Relaxed surfaces of AlGaZnSiN4 (I-4)

Miller indices refer to the conventional cell with roughly a = 4.4 Å, c = 8.7 Å. A slab's termination, or an adsorbate's site, needn't be the most stable one. Unless it was free, the lattice is the bulk crystal's, which may come from another functional.

A (102) slab (7 Al, 7 Ga, 28 N, 7 Si and 7 Zn atoms), relaxed in r2SCAN with the first 24 atoms held:
56
Lattice="4.3806 0 0 0 12.4056 0 0 0 23.4707" pbc="T T F"
N 1.12 4.723 10.071
Zn 0 0.015 10.229
Ga 0 3.117 10.229
Al 0 6.218 10.229
Si 0 9.32 10.229
N 1.246 1.6 10.298
N 0.945 7.838 10.263
N 1.07 10.713 10.285
N 3.31 9.379 11.622
N 3.135 0.088 11.813
Si 2.19 1.57 11.78
N 3.261 2.963 11.835
Zn 2.19 4.671 11.78
N 3.436 6.256 11.849
Ga 2.19 7.773 11.78
Al 2.19 10.874 11.78
N 1.12 1.629 13.173
Ga 0 0.023 13.331
Al 0 3.125 13.331
Si 0 6.226 13.331
Zn 0 9.327 13.331
N 0.945 4.744 13.364
N 1.07 7.619 13.386
N 1.246 10.912 13.399
N 0.985 7.82 6.899
N 0.998 1.415 7.213
N 1.279 4.69 7.181
N 0.931 10.937 7.163
Zn 0.171 3.148 7.255
Ga 0.229 6.208 7.281
Al 0.152 9.31 7.289
Si 0.202 0.005 7.451
N 3.246 0.049 8.513
Al 2.182 1.604 8.625
Si 2.193 4.665 8.633
Zn 2.164 7.741 8.561
N 3.146 3.183 8.693
N 3.254 6.067 8.71
N 3.403 9.351 8.75
Ga 2.198 10.838 8.675
N 3.312 6.28 14.744
Ga 2.203 4.718 14.915
N 3.123 9.407 14.937
Si 2.188 10.875 14.907
N 3.239 12.28 14.943
Zn 2.182 1.567 14.961
N 3.39 3.149 14.952
Al 2.175 7.763 14.953
Al 0.148 0.02 16.239
Si 0.229 3.115 16.171
Ga 0.198 9.312 16.214
N 1.145 10.945 16.286
Zn 0.208 6.197 16.359
N 0.828 1.621 16.533
N 1.082 4.491 16.483
N 1.159 7.811 16.49

A (110) slab (8 Al, 8 Ga, 32 N, 8 Si and 8 Zn atoms), relaxed in r2SCAN:
64
Lattice="6.1951 0 0 0 8.783 0 0 0 26.3301" pbc="T T F"
N 5.21 2.367 6.862
Al 6.049 0.607 7.146
Zn 5.927 4.053 7.181
N 0.17 7.612 7.299
N 2.961 5.963 8.118
Si 1.366 6.688 8.331
Ga 4.756 6.697 8.333
N 0.122 5.371 8.499
N 3.303 1.14 8.608
Si 4.732 2.129 8.586
N 0.019 1.215 8.851
Ga 1.702 2.019 8.958
Zn 3.101 4.651 9.768
N 4.675 3.317 9.871
N 1.598 7.582 9.897
Al 3.116 8.686 10.026
Al 6.193 4.389 10.079
N 4.599 7.586 10.177
N 1.528 3.329 10.297
Zn 0.025 8.7 10.281
N 2.952 1.165 11.497
N 6.079 5.555 11.525
Ga 4.609 2.24 11.593
N 3.233 5.562 11.632
Ga 1.56 6.574 11.559
Si 4.655 6.583 11.603
Si 1.561 2.239 11.706
N 0.108 1.255 11.79
N 4.744 7.624 13.039
Zn 3.098 0.003 13.148
N 1.655 3.246 13.115
Al 3.111 4.427 13.121
Al 6.181 0.036 13.21
Zn 6.194 4.395 13.182
N 1.442 7.638 13.215
N 4.549 3.233 13.291
N 2.99 5.646 14.54
Si 1.536 6.63 14.624
N 6.06 1.171 14.698
Si 4.638 2.192 14.727
Ga 4.683 6.632 14.737
N 3.214 1.164 14.805
Ga 1.538 2.183 14.771
N 0.145 5.557 14.833
Zn 3.072 4.309 16.049
N 1.569 7.72 16.033
N 4.694 3.194 16.153
Al 6.177 4.295 16.304
Al 3.099 8.781 16.251
N 1.5 3.191 16.434
N 4.618 7.709 16.46
Zn 6.192 0.26 16.562
Ga 1.396 6.411 17.372
N 3.079 5.606 17.479
N 5.99 5.532 17.722
Si 4.56 6.521 17.744
N 2.975 0.98 17.831
Si 1.731 2.297 17.999
Ga 4.537 2.305 17.998
N 0.137 1.571 18.212
N 2.927 3.22 19.032
Zn 3.366 8.445 19.15
Al 3.243 4.998 19.184
N 4.083 6.759 19.468

A (103) slab (10 Al, 10 Ga, 40 N, 10 Si and 10 Zn atoms), relaxed in r2SCAN with the first 30 atoms held:
80
Lattice="8.2011 0 0 2.3398 8.4429 0 0 0 26.1105" pbc="T T F"
N 7.145 1.585 10.972
N 8.315 5.807 10.972
Si 0.602 2.106 11.23
Si 1.772 6.327 11.23
N 1.622 0.713 11.557
N 2.792 4.934 11.557
Zn 3.533 1.294 11.838
Zn 4.703 5.515 11.838
N 5.855 3.903 12.216
N 7.024 8.125 12.216
Ga 6.464 0.481 12.447
Ga 7.634 4.703 12.447
N 8.882 3.195 12.607
N 10.052 7.416 12.607
Al 2.363 3.891 13.055
Al 3.533 8.112 13.055
N 3.635 2.558 13.406
N 4.805 6.78 13.406
Si 5.294 3.079 13.664
Si 6.464 7.3 13.664
N 6.314 1.685 13.991
N 7.484 5.907 13.991
Zn 8.225 2.266 14.272
Zn 9.394 6.488 14.272
N 1.175 0.655 14.651
N 2.345 4.876 14.651
Ga 2.954 1.454 14.881
Ga 4.124 5.676 14.881
N 5.372 4.168 15.041
N 6.542 8.389 15.041
Zn 5.087 7.841 7.184
N 4.541 1.819 7.293
N 5.811 6.153 7.295
Ga 6.204 2.489 7.619
N 7.716 1.429 7.666
N 8.899 5.582 7.69
Ga 7.541 6.766 7.751
Al 1.069 1.871 8.343
Al 2.262 5.981 8.379
N 2.393 0.625 8.57
N 3.606 4.833 8.563
Si 5.23 5.319 8.718
Si 4.12 1.163 8.756
N 6.282 3.948 9.05
N 7.461 8.176 9.137
Zn 7.044 0.347 9.244
Zn 8.188 4.524 9.263
N 1.188 2.97 9.811
N 2.33 7.191 9.797
Ga 2.993 3.714 9.974
Ga 4.116 7.898 10.044
N 4.192 2.203 10.208
N 5.368 6.42 10.18
Al 5.884 2.922 10.58
Al 7.043 7.126 10.617
Al 5.895 0.63 15.45
Al 7.055 4.873 15.462
N 8.326 3.537 15.817
N 9.485 7.74 15.891
Si 1.758 4.085 16.101
Si 2.928 8.256 16.064
N 2.805 2.695 16.427
N 3.974 6.913 16.463
Zn 4.714 3.246 16.766
Zn 5.873 7.442 16.763
N 5.877 1.627 17.073
N 7.028 5.851 17.121
Ga 7.68 2.531 17.348
Ga 8.815 6.532 17.415
N 0.712 0.94 17.501
N 1.852 5.117 17.479
Al 2.418 1.524 17.74
Al 3.538 5.636 17.716
Si 5.243 0.572 18.263
N 4.801 4.599 18.347
Si 6.459 4.695 18.322
N 3.611 0.388 18.363
Zn 7.866 0.201 18.852
N 7.426 3.504 18.888
N 8.576 7.819 18.924

A (112) slab (10 Al, 10 Ga, 40 N, 10 Si and 10 Zn atoms), relaxed in r2SCAN with the first 32 atoms held:
80
Lattice="8.2011 0 0 1.1582 8.1189 0 0 0 26.5961" pbc="T T F"
Si 1.761 0.334 11.256
Zn 7.031 1.349 11.256
Ga 4.101 2.364 11.256
Al 1.17 3.378 11.256
Si 6.44 4.393 11.256
Zn 3.51 5.408 11.256
Ga 8.78 6.423 11.256
Al 5.85 7.438 11.256
N 3.42 0.596 11.775
N 0.741 1.645 11.83
N 8.099 4.655 11.775
N 5.42 5.705 11.83
N 5.88 2.865 11.92
N 2.358 6.925 11.92
N 2.852 3.667 12.032
N 7.532 7.726 12.032
Zn 3.521 0.668 13.788
Ga 0.591 1.682 13.788
Al 5.861 2.697 13.788
Si 2.931 3.712 13.788
Zn 8.201 4.727 13.788
Ga 5.27 5.742 13.788
Al 2.34 6.757 13.788
Si 7.61 7.772 13.788
N 4.59 3.974 14.306
N 9.269 8.034 14.306
N 5.432 0.964 14.361
N 1.911 5.024 14.361
N 2.37 2.184 14.451
N 7.05 6.244 14.451
N 7.544 2.986 14.564
N 4.022 7.045 14.564
N 8.368 4.775 7.444
Ga 3.975 7.225 8.121
Ga 7.689 3.332 8.521
Zn 7.131 6.053 8.512
Si 1.468 5.024 8.604
N 7.015 1.403 8.725
N 3.244 5.308 8.765
Al 0.033 0.027 8.93
Zn 2.372 2 8.886
Al 4.59 4.134 8.928
Si 5.375 1.019 8.958
N 4.292 2.323 9.145
N 5.997 7.597 9.288
N 1.245 3.466 9.426
N 8.946 6.47 9.354
N 1.706 0.308 9.502
N 6.294 4.383 9.493
Si 7.646 3.02 16.333
Ga 5.28 1.034 16.366
Al 2.342 2.028 16.387
Zn 4.71 4.064 16.389
Ga 1.722 5.039 16.361
Al 7.045 6.085 16.375
Si 4.086 7.119 16.354
Zn 1.18 8.116 16.393
N 1.076 3.293 16.783
N 1.923 0.293 16.865
N 6.624 4.342 16.873
N 5.754 7.351 16.868
N 7.05 1.51 16.958
N 3.543 5.577 16.975
N 4.042 2.338 17.079
N 8.727 6.368 17.081
Al 3.183 5.408 18.795
Al 7.039 1.363 18.912
Si 4.13 2.467 18.901
Ga 6.782 4.133 18.851
Si 8.788 6.474 18.913
Zn 5.946 7.778 18.905
Ga 1.736 0.394 18.98
N 5.787 2.662 19.33
N 7.756 7.758 19.288
N 3.503 0.918 19.387
N 0.537 1.774 19.415
N 3.196 3.776 19.434
N 2.222 6.786 19.365
N 8.237 4.973 19.551
Zn 1.303 3.486 19.669
